Relaxed structures from a DFT study of an O vacancy near the interface of amorphous Al2O3 on β-Ga2O3(-201)

They can include metastable forms and reference structures, such as a clean host or a free molecule. Learned potentials proposed many of the starting structures, and made any amorphous part.

A periodic cell (Al96Ga120O323, charge +2), relaxed in HSE06:
539
Lattice="10.9108 10.5813 0 -10.2616 10.5813 0 0 0 25.3893" pbc="T T T"
Al 0.49 9.953 0.022
Al 0.787 20.523 0.023
Ga -4.6 8.704 0.113
Ga 5.979 8.679 0.102
Ga -0.372 12.94 0.109
Ga 3.676 6.653 0.192
Ga 4.01 17.26 0.208
Ga -0.712 2.258 0.349
Ga 1.678 4.241 0.418
Ga 8.159 10.73 0.41
Ga -2.384 10.753 0.461
Ga 2.037 14.822 0.49
O 3.374 4.847 0.809
O 5.451 6.937 0.76
O -5.13 6.963 0.781
O 3.718 15.446 0.831
O -2.963 9.104 1.034
O 7.61 9.08 1.024
O 0.985 2.679 1.078
O 0.401 5.531 1.066
O 4.782 9.946 1.106
O -5.82 9.958 1.119
O 1.254 13.266 1.137
O -3.974 14.587 1.137
O 0.731 16.101 1.072
O -2.189 6.149 1.171
O 9.92 11.048 1.175
O -0.637 11.114 1.2
O -6.379 12.495 1.25
O 4.205 12.48 1.23
O 6.532 14.6 1.164
O -1.862 16.655 1.176
O 2.623 7.674 1.289
O -0.079 8.517 1.325
O -8.738 10.428 1.33
O 1.889 10.407 1.281
O -3.615 12.023 1.261
O 6.975 12.009 1.272
O 2.952 18.272 1.312
O 0.225 19.07 1.33
O -1.769 3.391 1.417
O -1.283 13.848 1.582
Ga -4.13 5.905 2.017
Ga -3.809 16.479 1.997
Ga 3.247 9.252 2.147
Ga -5.968 14.341 2.096
Ga 4.679 14.358 2.099
Ga 1.049 7.167 2.234
Ga -1.894 8.039 2.193
Ga -7.363 9.283 2.175
Ga 2.475 12.138 2.19
Ga -8.194 12.188 2.232
Ga -1.565 18.67 2.207
Ga 1.382 17.788 2.265
Ga -5.191 11.365 2.418
Ga 5.421 11.367 2.409
Ga -1.21 4.954 2.471
Ga -3.053 13.497 2.493
Ga 7.597 13.491 2.474
Ga -0.893 15.638 2.546
Ga 0.299 10.057 2.617
Ga 0.592 20.708 2.629
Ga -0.28 12.898 2.937
O 4.941 5.306 3.09
O 7.129 7.37 3.128
O 3.075 13.794 3.142
O 5.266 15.908 3.127
O 2.748 3.214 3.169
O -3.463 7.383 3.15
O -0.682 6.73 3.258
O -6.941 10.973 3.308
O 3.661 10.956 3.3
O -4.78 13.119 3.34
O 5.824 13.11 3.331
O -0.368 17.347 3.292
O -2.921 4.651 3.358
O 2.082 6.028 3.432
O -6.289 8.196 3.437
O 4.306 8.177 3.416
O 1.519 8.828 3.42
O 0.962 11.675 3.391
O -2.596 15.223 3.379
O 1.81 19.421 3.425
O 0.622 1.094 3.485
O -1.31 9.476 3.457
O 9.262 9.482 3.46
O -4.1 10.283 3.53
O 6.465 10.255 3.52
O 2.389 16.599 3.453
O -0.07 3.942 3.572
O -1.936 12.398 3.614
O 8.647 12.366 3.607
O 0.231 14.545 3.595
Ga 3.795 6.489 3.948
Ga 6.001 8.534 4.013
Ga -4.586 8.561 4.014
Ga 4.104 17.084 3.956
Ga 1.649 4.364 4.074
Ga 1.961 14.911 4.082
Ga -0.58 2.279 4.156
Ga -2.422 10.732 4.165
Ga 8.12 10.707 4.166
Ga -0.818 6.881 5.131
Ga -3.019 4.772 5.207
Ga -7.068 11.106 5.165
Ga 3.527 11.1 5.154
Ga -4.884 13.22 5.199
Ga 5.711 13.229 5.192
Ga -2.66 15.311 5.234
Ga -0.487 17.481 5.163
Ga 1.4 8.953 5.257
Ga 1.711 19.55 5.265
O -1.316 5.214 5.725
O 0.859 7.288 5.746
O -5.361 11.535 5.727
O 5.215 11.546 5.721
O 7.399 13.67 5.75
O -0.944 15.771 5.732
O -7.509 9.434 5.756
O 3.076 9.44 5.769
O -3.159 13.614 5.753
O 1.195 17.866 5.762
O 1.507 4.494 5.937
O 3.697 6.597 5.855
O -1.961 8.063 5.948
O -4.707 8.717 5.905
O 5.88 8.691 5.894
O 4.546 14.418 5.94
O 3.998 17.184 5.873
O -0.712 2.399 6.003
O -4.167 5.964 5.951
O 0.242 10.199 6.011
O 8.012 10.844 6.004
O -2.552 10.875 6.018
O -8.195 12.3 5.974
O 2.357 12.273 5.989
O -6.017 14.415 5.957
O 1.795 15.057 5.96
O -3.805 16.507 5.972
O -1.638 18.636 5.969
O 0.536 20.756 5.996
Ga 4.871 5.376 6.95
Ga 4.126 8.336 6.933
Ga 5.191 15.965 6.946
Ga 0.503 1.148 6.998
Ga 2.678 3.256 6.982
Ga -0.3 4.151 6.999
Ga 1.912 6.22 6.954
Ga -3.523 7.486 6.962
Ga 7.068 7.484 6.97
Ga -6.48 8.358 6.955
Ga -1.343 9.581 6.973
Ga 9.238 9.608 7.003
Ga -4.355 10.446 6.974
Ga 6.274 10.484 6.974
Ga 8.43 12.623 7.026
Ga 3.016 13.833 6.964
Ga 2.28 16.853 6.967
Ga 0.961 11.59 7.11
Ga -2.321 12.575 7.122
Ga 0.083 14.904 7.087
O 2.555 7.756 7.945
O -0.901 11.472 7.934
O 1.143 13.457 7.923
O -1.517 14.155 7.865
O 0.916 2.915 8
O -1.863 3.591 8.007
O 3.123 5.019 7.989
O 0.351 5.677 7.994
O -5.302 7.131 7.976
O 5.302 7.111 7.977
O -3.106 9.248 7.987
O 7.473 9.227 7.997
O -5.878 9.89 7.989
O 4.75 9.873 7.972
O 9.636 11.374 8.013
O 6.86 12.038 7.996
O 3.424 15.597 7.986
O 2.869 18.382 7.971
O -3.787 11.988 8.072
O 0.727 16.322 8.073
O -2.492 6.431 8.211
O -0.288 8.539 8.213
O -8.714 10.652 8.218
O -6.552 12.77 8.212
O 4.038 12.757 8.204
O -4.329 14.863 8.196
O 6.219 14.904 8.206
O -2.127 16.978 8.201
O 0.024 19.129 8.226
O 1.945 10.576 8.291
Ga -3.012 4.773 8.811
Ga -0.804 6.861 8.792
Ga 1.42 8.889 8.816
Ga -7.025 11.088 8.78
Ga 3.644 11.059 8.807
Ga -4.906 13.243 8.833
Ga 5.722 13.237 8.791
Ga -2.664 15.335 8.8
Ga -0.485 17.49 8.839
Ga 1.719 19.559 8.792
Ga 1.111 13.621 9.849
Ga 0.796 3.046 9.867
Ga 2.985 5.154 9.866
Ga -5.411 7.26 9.852
Ga 5.181 7.253 9.853
Ga -3.233 9.372 9.862
Ga 7.353 9.37 9.866
Ga -1.05 11.504 9.856
Ga 9.526 11.494 9.877
Ga 3.307 15.739 9.868
O 0.316 1.357 10.403
O 2.501 3.469 10.402
O 4.688 5.576 10.414
O -3.714 7.689 10.406
O 6.88 7.678 10.404
O -1.525 9.819 10.365
O 9.047 9.807 10.415
O 0.658 11.923 10.357
O 2.813 14.04 10.357
O 5.004 16.167 10.416
O -0.365 4.243 10.633
O -6.574 8.441 10.627
O 4.014 8.439 10.621
O -4.392 10.573 10.623
O 6.187 10.573 10.614
O -7.133 11.22 10.633
O 3.468 11.216 10.643
O -2.22 12.707 10.593
O 8.365 12.696 10.636
O 5.616 13.351 10.649
O -0.05 14.824 10.594
O 1.588 19.673 10.644
O -3.111 4.898 10.67
O 1.837 6.346 10.664
O -0.906 7 10.653
O 1.269 9.076 10.65
O -4.967 13.358 10.676
O -2.773 15.467 10.654
O 2.159 16.922 10.676
O -0.589 17.582 10.683
Ga -5.942 9.988 11.637
Ga -8.906 10.867 11.641
Ga 1.689 10.859 11.634
Ga -1.918 3.662 11.658
Ga 0.261 5.77 11.688
Ga -2.696 6.639 11.713
Ga 2.465 7.869 11.686
Ga -0.495 8.739 11.664
Ga 4.653 9.982 11.65
Ga -3.775 12.112 11.651
Ga 6.808 12.115 11.652
Ga -6.733 12.997 11.686
Ga 3.861 12.995 11.662
Ga -1.593 14.245 11.659
Ga -4.565 15.113 11.718
Ga 6.024 15.119 11.712
Ga 0.589 16.351 11.69
Ga -2.367 17.222 11.719
Ga 2.785 18.46 11.675
Ga -0.174 19.33 11.691
O -2.065 8.2 12.634
O 0.115 10.304 12.598
O -8.284 12.402 12.635
O 2.301 12.404 12.609
O 4.436 14.554 12.636
O 0.44 20.885 12.627
O -4.269 6.082 12.688
O -7.71 9.617 12.673
O 2.881 9.612 12.674
O -5.528 11.759 12.719
O 5.06 11.759 12.72
O -3.322 13.881 12.728
O 7.248 13.887 12.734
O -6.137 14.551 12.663
O -3.936 16.653 12.686
O -1.739 18.766 12.665
O -0.874 2.588 12.832
O -1.468 5.43 12.768
O 0.686 7.542 12.79
O -4.899 8.916 12.835
O 5.694 8.906 12.834
O -2.729 11.033 12.821
O 7.847 11.032 12.836
O -0.538 13.156 12.802
O 1.623 15.256 12.84
O -1.138 15.995 12.763
O 1.009 18.125 12.793
O 1.301 4.684 12.85
O 3.476 6.842 12.953
O 3.79 17.43 12.953
Ga 0.816 3.011 13.398
Ga -3.22 9.365 13.417
Ga 7.37 9.362 13.428
Ga -1.039 11.489 13.354
Ga 9.539 11.496 13.357
Ga 1.145 13.585 13.393
Ga 2.964 5.154 13.467
Ga -5.425 7.28 13.47
Ga 5.17 7.271 13.474
Ga 3.285 15.738 13.459
Al -7.793 9.736 14.445
Al 2.799 9.73 14.447
Al -5.591 11.791 14.527
Al 4.998 11.791 14.528
Al -3.368 13.96 14.536
Al 7.213 13.964 14.538
Al -1.445 5.497 14.597
Al 0.563 7.643 14.609
Al -1.114 16.076 14.596
Al 0.888 18.228 14.611
O -6.134 10.152 14.939
O 4.457 10.15 14.938
O -3.959 12.338 14.989
O 6.626 12.342 14.998
O -2.039 3.878 15.067
O 0.191 5.974 15.113
O -8.965 10.83 15.145
O 1.624 10.827 15.138
O -1.706 14.453 15.058
O 0.52 16.556 15.111
O 0.738 2.914 15.22
O 2.166 8.236 15.162
O -1.172 11.563 15.183
O 9.411 11.565 15.19
O 1.06 13.485 15.213
O -4.586 15.11 15.206
O 5.991 15.113 15.206
O 2.489 18.822 15.163
O 2.881 5.045 15.269
O -2.57 6.681 15.31
O -5.241 7.376 15.31
O 5.351 7.372 15.312
O -3.316 9.496 15.254
O 7.27 9.494 15.262
O 3.2 15.619 15.261
O -2.24 17.255 15.312
O -0.601 8.759 15.399
O -6.733 12.89 15.36
O 3.852 12.889 15.358
O -0.275 19.341 15.405
Al -4.147 6.071 15.917
Al -3.816 16.649 15.919
Al -8.407 12.296 16.01
Al 2.181 12.291 16.006
Al -2.954 11.26 16.116
Al 7.635 11.262 16.12
Al -6.198 14.478 16.106
Al 4.387 14.479 16.105
Al -0.942 2.735 16.213
Al -5.02 9.056 16.165
Al 5.571 9.055 16.169
Al -0.087 10.357 16.175
Al 10.502 10.361 16.177
Al -0.615 13.314 16.209
Al -2.129 8.296 16.425
Al 8.463 8.3 16.433
Al 1.364 5.157 16.451
Al 1.693 15.745 16.451
Al 2.34 8.312 16.968
O -2.289 12.85 17.049
Al 2.663 18.9 16.968
O 0.11 1.377 17.122
O -4.62 10.712 17.053
O 5.968 10.71 17.058
O 0.436 11.955 17.12
O 8.297 12.846 17.059
O -0.102 4.175 17.183
O -1.867 10.213 17.238
O 8.72 10.211 17.242
O 0.229 14.753 17.182
O 1.499 6.787 17.343
O -3.835 8.084 17.336
O 6.757 8.08 17.338
O -6.636 9.049 17.255
O 3.951 9.047 17.254
O 1.826 17.372 17.347
O 2.658 4.183 17.432
O -3.658 5.252 17.389
O 1.039 9.46 17.448
O 2.987 14.772 17.432
O -3.328 15.828 17.39
O -7.657 11.616 17.543
O 2.931 11.612 17.541
O 1.364 20.045 17.453
O -1.283 7.195 17.704
O -5.166 14.104 17.667
O 5.421 14.104 17.667
O -0.951 17.774 17.709
Al -6.171 10.72 17.906
Al 4.419 10.719 17.911
Al -3.287 13.986 18.078
Al 7.299 13.988 18.081
Al -9.183 11.013 18.282
Al 1.407 11.006 18.276
Al -2.384 5.947 18.361
Al -2.056 16.527 18.358
Al 3.813 4.117 18.727
Al 0.32 7.414 18.681
Al 4.142 14.702 18.728
Al 0.651 17.998 18.693
Al -2.48 11.11 18.819
Al 8.111 11.117 18.823
Al -0.378 4.105 18.912
Al -0.049 14.686 18.91
O -2.128 4.258 18.975
O -1.798 14.838 18.977
Al -3.966 8.264 19.109
Al 6.631 8.269 19.109
O -3.639 12.493 19.156
O 6.947 12.498 19.164
O 0.104 5.747 19.552
O 2.109 7.909 19.617
O 0.434 16.322 19.565
O 2.427 18.486 19.629
O 4.17 5.562 19.666
O -3.113 6.802 19.724
O -5.668 8.334 19.714
O 4.928 8.339 19.709
O -3.047 9.623 19.706
O 7.543 9.629 19.71
O -5.898 11.018 19.657
O 4.689 11.024 19.662
O 4.491 16.14 19.68
O -2.784 17.382 19.72
O 0.447 2.873 19.859
O -0.281 8.581 19.915
O 1.475 10.758 19.948
O -1.142 11.26 19.907
O 9.453 11.264 19.903
O 0.772 13.455 19.865
O 0.043 19.165 19.923
O -9.105 10.761 19.952
O -6.785 13.517 19.996
O 3.805 13.521 19.998
Al 3.611 7.178 20.111
Al 3.929 17.755 20.125
Al -5.054 12.638 20.263
Al 5.537 12.646 20.276
Al 1.927 3.065 20.809
Al 1.235 9.099 20.828
Al -1.533 9.586 20.849
Al -6.182 9.709 20.787
Al 4.416 9.71 20.786
Al 2.256 13.651 20.811
Al 1.555 19.694 20.834
Al -0.069 1.276 20.899
Al 9.06 9.601 20.86
Al 0.257 11.852 20.887
O -4.467 14.291 20.966
O 6.124 14.297 20.983
Al 5.021 5.295 21.334
Al 0.313 5.819 21.297
Al 0.644 16.39 21.309
Al -2.609 6.489 21.396
Al 5.341 15.875 21.353
Al -2.281 17.071 21.39
O 1.651 4.656 21.659
O 1.972 15.223 21.691
O -1.354 5.235 21.84
O -6.502 6.858 21.811
O 4.093 6.865 21.797
O -7.68 9.423 21.762
O 2.913 9.427 21.755
O 1.561 1.826 21.95
O -1.935 8.022 21.917
O 0.009 10.236 21.916
O 1.894 12.407 21.947
O -1.034 15.804 21.858
O -1.61 18.599 21.916
O 0.338 20.819 21.92
O 0.903 7.315 21.996
O -4.862 12.042 21.963
O 5.73 12.049 21.975
O 1.224 17.883 22.01
O -4.185 6.236 22.086
O 6.405 6.228 22.075
O -5.064 9.313 22.086
O 5.531 9.317 22.09
O -1.099 2.205 22.249
O -2.454 10.503 22.349
O 8.147 10.52 22.338
O -0.784 12.78 22.252
Al 6.485 10.642 22.743
Al -4.693 13.703 22.739
O 4.271 4.409 22.757
Al -5.108 7.642 22.823
Al 5.484 7.637 22.812
Al -4.12 10.637 22.75
Al 5.929 13.71 22.76
O 4.597 14.974 22.778
Al -1.7 3.735 22.902
Al -1.425 14.304 22.872
Al 2.631 4.758 23.153
Al -1.001 11.195 23.183
Al 9.591 11.219 23.209
Al 2.959 15.327 23.186
O -3.399 3.695 23.495
Al -7.491 9.401 23.548
Al 3.114 9.399 23.538
O -3.108 14.251 23.478
Al 1.722 1.718 23.668
Al 0.975 7.375 23.723
Al -1.96 8.326 23.657
Al 2.091 12.294 23.654
Al 1.303 17.943 23.735
Al -1.635 18.881 23.655
O -3.666 7.988 23.984
O 6.921 7.962 23.98
O 2.042 3.409 24.139
O -7.235 11.103 24.106
O 3.389 11.104 24.092
O 2.189 6.13 24.211
O -0.723 7.069 24.246
O 4.269 8.148 24.184
O -6.328 8.15 24.192
O 2.351 13.98 24.188
O 2.514 16.703 24.23
O -0.402 17.605 24.239
O 1.533 8.957 24.251
O 0.574 11.633 24.344
O 1.85 19.52 24.273
O 0.231 1.025 24.363
O -0.847 4.162 24.416
O 9.419 9.72 24.409
O -1.151 9.752 24.424
O -5.05 12.992 24.393
O 5.596 12.992 24.411
O -4.425 10.502 24.501
O 6.202 10.49 24.5
O -0.586 14.676 24.455
O -2.023 12.268 24.689
O 8.582 12.256 24.691
Al -5.805 11.54 25.144
Al 4.826 11.542 25.137
Al -3.509 13.423 25.117
Al 7.144 13.464 25.141
Al -1.006 5.678 25.291
Al -0.663 16.244 25.311
